Relaxed surfaces of Hf6N (P-31c)

Miller indices refer to the conventional cell with roughly a = 5.5 Å, c = 10.2 Å. A slab's termination, or an adsorbate's site, needn't be the most stable one. Unless it was free, the lattice is the bulk crystal's, which may come from another functional.

A (11-22) slab (60 Hf and 10 N atoms), relaxed in r2SCAN:
70
Lattice="9.6279 0 0 0 11.6538 0 0 0 25.2137" pbc="T T F"
N 8.03 0.93 7.616
Hf 1.622 5.091 7.604
Hf 4.847 5.191 7.634
Hf 7.992 5.211 7.635
N 6.412 6.757 7.616
Hf 3.192 10.918 7.604
Hf 6.45 11.038 7.635
Hf 9.595 11.018 7.634
Hf 3.192 2.51 7.98
Hf 6.511 2.515 7.975
Hf 9.561 2.498 7.973
Hf 1.622 8.337 7.98
Hf 4.881 8.325 7.973
Hf 7.93 8.342 7.975
Hf 4.782 0.641 9.946
Hf 0.032 6.467 9.946
Hf 1.644 0.642 9.963
Hf 8.038 0.645 9.976
Hf 3.17 6.469 9.963
Hf 6.404 6.472 9.976
N 3.213 2.242 10.161
N 1.601 8.069 10.161
Hf 1.625 3.818 10.339
Hf 4.784 3.823 10.337
Hf 3.189 9.645 10.339
Hf 0.03 9.65 10.337
Hf 8.022 3.858 10.39
Hf 6.42 9.684 10.39
Hf 3.216 1.964 12.374
Hf 6.451 1.998 12.438
Hf 1.598 7.79 12.374
Hf 7.991 7.825 12.438
Hf 9.596 1.99 12.455
Hf 4.846 7.817 12.455
N 8.026 3.576 12.607
N 6.416 9.403 12.607
Hf 3.216 5.189 12.84
Hf 6.451 5.155 12.776
Hf 9.596 5.163 12.759
Hf 1.598 11.016 12.84
Hf 4.846 10.99 12.759
Hf 7.991 10.982 12.776
Hf 8.022 3.295 14.824
Hf 6.42 9.122 14.824
Hf 1.625 3.334 14.875
Hf 4.784 3.329 14.877
Hf 0.03 9.156 14.877
Hf 3.189 9.161 14.875
N 3.213 4.911 15.052
N 1.601 10.738 15.052
Hf 6.404 0.68 15.238
Hf 8.038 6.507 15.238
Hf 0.032 0.685 15.268
Hf 3.17 0.684 15.251
Hf 1.644 6.511 15.251
Hf 4.782 6.512 15.268
Hf 3.192 4.643 17.234
Hf 6.511 4.638 17.239
Hf 9.561 4.654 17.241
Hf 1.622 10.47 17.234
Hf 4.881 10.481 17.241
Hf 7.93 10.464 17.239
N 6.412 0.396 17.598
Hf 7.992 1.941 17.579
Hf 4.847 1.962 17.58
Hf 1.622 2.061 17.609
N 8.03 6.223 17.598
Hf 6.45 7.768 17.579
Hf 9.595 7.789 17.58
Hf 3.192 7.888 17.609

A (0001) slab (24 Hf and 4 N atoms), relaxed in r2SCAN:
28
Lattice="5.5587 0 0 -2.7793 4.8139 0 0 0 32.9899" pbc="T T F"
Hf -0.892 1.665 7.575
Hf 1.783 3.209 7.575
Hf -0.891 4.754 7.575
N 0 3.209 8.845
Hf 0.914 1.627 10.093
Hf -1.827 3.209 10.093
Hf 0.913 4.792 10.093
Hf 1.872 0.03 12.65
Hf 4.597 1.606 12.65
Hf 1.869 3.178 12.65
N 2.779 1.605 13.934
Hf 3.687 0.033 15.237
Hf 0.965 1.604 15.237
Hf 3.686 3.176 15.237
Hf -0.907 1.638 17.753
Hf 1.815 3.21 17.753
Hf -0.908 4.781 17.753
N 0 3.209 19.056
Hf 0.91 1.636 20.339
Hf -1.818 3.208 20.339
Hf 0.908 4.784 20.339
Hf 1.866 0.022 22.897
Hf 4.607 1.605 22.897
Hf 1.865 3.187 22.897
N 2.779 1.605 24.145
Hf 3.671 0.06 25.414
Hf 0.996 1.605 25.414
Hf 3.671 3.149 25.414

A (2-1-12) slab (60 Hf and 10 N atoms), relaxed in r2SCAN:
70
Lattice="9.6279 0 0 0 11.6538 0 0 0 27.214" pbc="T T F"
N 1.597 5.183 8.144
Hf 1.611 3.228 8.422
Hf 4.903 3.397 8.648
Hf 3.229 9.272 8.581
Hf 6.454 9.272 8.626
Hf 9.572 9.273 8.624
Hf 7.953 3.413 8.652
Hf 3.237 6.108 8.938
Hf 9.604 6.133 8.944
Hf 8.021 0.225 9.016
Hf 6.437 6.069 8.99
Hf 1.634 0.127 9.093
Hf 4.795 0.226 9.058
N 6.432 4.088 10
N 8.012 9.9 10
Hf 0.049 2.078 10.893
Hf 3.175 2.108 10.898
Hf 6.426 2.058 10.946
Hf 1.659 7.914 10.902
Hf 4.782 7.919 10.934
Hf 8 7.9 10.948
Hf 1.582 4.79 11.398
Hf 4.87 4.823 11.38
Hf 7.996 4.813 11.392
Hf 3.237 10.599 11.412
Hf 6.447 10.624 11.408
Hf 9.57 10.625 11.405
N 1.603 2.783 12.357
N 3.204 8.59 12.402
Hf 1.613 0.76 13.308
Hf 3.201 6.569 13.327
Hf 4.852 0.744 13.396
Hf 7.991 0.744 13.412
Hf 6.453 6.563 13.44
Hf 9.587 6.555 13.419
Hf 0.04 3.496 13.795
Hf 3.174 3.488 13.774
Hf 1.637 9.307 13.802
Hf 4.776 9.306 13.818
Hf 6.427 3.482 13.887
Hf 8.015 9.291 13.906
N 6.424 1.461 14.811
N 8.025 7.267 14.857
Hf 1.632 5.238 15.822
Hf 4.758 5.228 15.834
Hf 8.046 5.26 15.816
Hf 0.057 11.079 15.809
Hf 3.181 11.081 15.806
Hf 6.391 11.105 15.802
Hf 4.846 2.132 16.28
Hf 7.969 2.137 16.312
Hf 1.628 2.151 16.266
Hf 6.453 7.943 16.316
Hf 3.202 7.993 16.268
Hf 9.579 7.973 16.321
N 1.616 0.15 17.214
N 3.196 5.963 17.214
Hf 7.993 9.924 18.121
Hf 3.191 3.982 18.224
Hf 1.607 9.825 18.198
Hf 4.832 9.825 18.156
Hf 0.024 3.918 18.27
Hf 6.391 3.942 18.276
Hf 0.056 0.778 18.59
Hf 3.174 0.779 18.588
Hf 6.399 0.778 18.633
Hf 1.674 6.638 18.562
Hf 4.725 6.654 18.566
Hf 8.017 6.823 18.792
N 8.031 4.868 19.07

A (11-23) slab (60 Hf and 10 N atoms), relaxed in r2SCAN:
70
Lattice="9.6279 0 0 -4.8139 13.2074 0 0 0 24.9518" pbc="T T F"
N 1.594 4.258 7.558
Hf 0.105 5.871 7.738
Hf 0.028 2.733 7.834
Hf 3.161 2.736 7.826
Hf 6.429 2.657 7.816
Hf 3.098 5.864 7.75
Hf 6.423 5.946 7.775
Hf 1.692 0.096 8.638
Hf 4.728 0.088 8.633
Hf 8.02 0.116 8.631
N -1.61 11.667 8.568
Hf 3.192 10.015 8.835
Hf -3.163 10.113 8.842
Hf -0.05 10.114 8.831
Hf -1.641 7.612 9.733
Hf 1.606 7.6 9.732
Hf 4.846 7.588 9.734
Hf 1.589 4.368 9.937
Hf 4.85 4.37 9.859
Hf 7.987 4.387 9.87
N 6.42 5.987 9.865
Hf -0.032 1.8 10.73
Hf 6.442 1.807 10.717
N 8.022 0.219 10.821
Hf 3.204 1.832 10.775
Hf -1.595 11.814 10.949
Hf 1.643 11.816 10.904
Hf 4.776 11.812 10.909
Hf 0.039 9.329 11.828
Hf 3.169 9.328 11.833
Hf -3.203 9.363 11.904
Hf 6.407 6.087 12.042
N 1.603 7.731 11.955
Hf 0.044 6.133 12.097
Hf 3.164 6.126 12.06
Hf 1.65 3.572 12.892
Hf 4.77 3.565 12.855
Hf 8.035 3.611 12.91
Hf 8.017 0.336 13.047
N 3.211 1.967 12.996
Hf 1.645 0.37 13.119
Hf 4.775 0.37 13.124
Hf -1.643 11.09 14.047
Hf 1.595 11.092 14.003
Hf 4.852 11.093 14.043
N -3.208 9.479 14.131
Hf -1.628 7.891 14.234
Hf 1.61 7.866 14.177
Hf 4.846 7.898 14.222
Hf 3.225 5.33 15.015
N 8.022 3.711 15.087
Hf -0.036 5.328 15.092
Hf 6.455 5.311 15.082
Hf -0.032 2.11 15.217
Hf 3.208 2.098 15.22
Hf 6.455 2.086 15.219
Hf 0.05 12.792 16.121
Hf 3.163 12.793 16.11
Hf -3.192 12.89 16.117
Hf -3.206 9.582 16.32
Hf 0.086 9.61 16.319
Hf 3.122 9.602 16.314
N 1.61 11.239 16.384
Hf -1.615 7.041 17.136
Hf 1.653 6.962 17.126
Hf 4.786 6.965 17.117
Hf 1.715 3.834 17.201
Hf 4.709 3.827 17.213
Hf 8.019 3.752 17.177
N 3.22 5.44 17.394
